Relaxed crystal structures

Nb(BO3)(TeO3) (P3), relaxed in r2SCAN+rVV10:
{"group": "P3", "cell": {"a": 5.083, "c": 4.991}, "sites": [["Nb", "1a", 0, 0, 0], ["B", "1b", "1/3", "2/3", 0.7766], ["Te", "1c", "2/3", "1/3", 0.4336], ["O", "3d", 0.1229, 0.3621, 0.7695], ["O", "3d", 0.3364, 0.2891, 0.2273]]}

Ta(AsO3)(TeO3) (P21), relaxed in r2SCAN+rVV10:
{"group": "P2_1", "cell": {"a": 5.479, "b": 5.036, "c": 10.917, "beta": 119.95}, "sites": [["Ta", "2a", 0.0194, 0, 0.7581], ["As", "2a", 0.6925, 0.9377, 0.9349], ["Te", "2a", 0.3687, 0.4519, 0.6051], ["O", "2a", 0.3518, 0.7785, 0.8457], ["O", "2a", 0.8723, 0.796, 0.5755], ["O", "2a", 0.8045, 0.7872, 0.8198], ["O", "2a", 0.6748, 0.2352, 0.6393], ["O", "2a", 0.1442, 0.2087, 0.9257], ["O", "2a", 0.2349, 0.2357, 0.6965]]}

Sb(BO3)(TeO3) (P3), relaxed in r2SCAN+rVV10:
{"group": "P3", "cell": {"a": 4.947, "c": 5.255}, "sites": [["Sb", "1a", 0, 0, 0], ["B", "1b", "1/3", "2/3", 0.8008], ["Te", "1c", "2/3", "1/3", 0.4112], ["O", "3d", 0.0901, 0.3628, 0.7849], ["O", "3d", 0.3296, 0.3091, 0.2244]]}

Sb(BO3)(TeO3) (P31c), relaxed in r2SCAN+rVV10:
{"group": "P31c", "cell": {"a": 4.947, "c": 10.556}, "sites": [["Sb", "2b", "1/3", "2/3", 0], ["B", "2b", "1/3", "2/3", 0.401], ["Te", "2a", 0, 0, 0.2053], ["O", "6c", 0.4231, 0.0295, 0.8933], ["O", "6c", 0.662, 0.9739, 0.1127]]}

Ta(BO3)(TeO3) (P31c), relaxed in r2SCAN+rVV10:
{"group": "P31c", "cell": {"a": 5.082, "c": 10.163}, "sites": [["Ta", "2b", "1/3", "2/3", 0], ["B", "2b", "1/3", "2/3", 0.3921], ["Te", "2a", 0, 0, 0.2142], ["O", "6c", 0.4572, 0.0284, 0.8891], ["O", "6c", 0.6678, 0.9522, 0.1146]]}

Sb(BO3)(TeO3) (P21), relaxed in r2SCAN+rVV10:
{"group": "P2_1", "cell": {"a": 4.927, "b": 5.481, "c": 9.985, "beta": 120.06}, "sites": [["Sb", "2a", 0.0404, 0, 0.7764], ["B", "2a", 0.6915, 0.7829, 0.927], ["Te", "2a", 0.3812, 0.4178, 0.6092], ["O", "2a", 0.3946, 0.7919, 0.9071], ["O", "2a", 0.9417, 0.7946, 0.5872], ["O", "2a", 0.7348, 0.8098, 0.8012], ["O", "2a", 0.6793, 0.1963, 0.6078], ["O", "2a", 0.0575, 0.2191, 0.9336], ["O", "2a", 0.309, 0.2196, 0.7398]]}

Sb(BO3)(TeO3) (P-1), relaxed in r2SCAN+rVV10:
{"group": "P-1", "cell": {"a": 9.963, "b": 4.935, "c": 7.208, "alpha": 70.02, "beta": 131.02, "gamma": 119.99}, "sites": [["Sb", "2i", 0.7703, -0.0071, 0.0232], ["B", "2i", 0.1775, 0.3555, 0.1871], ["Te", "2i", 0.7483, 0.2945, 0.3947], ["O", "2i", 0.6985, 0.3439, 0.8102], ["O", "2i", 0.8035, 0.8999, 0.8149], ["O", "2i", 0.4999, 0.7038, 0.8165], ["O", "2i", 0.0407, 0.2998, 0.2151], ["O", "2i", 0.7178, 0.0091, 0.2394], ["O", "2i", 0.8603, 0.6536, 0.2572]]}
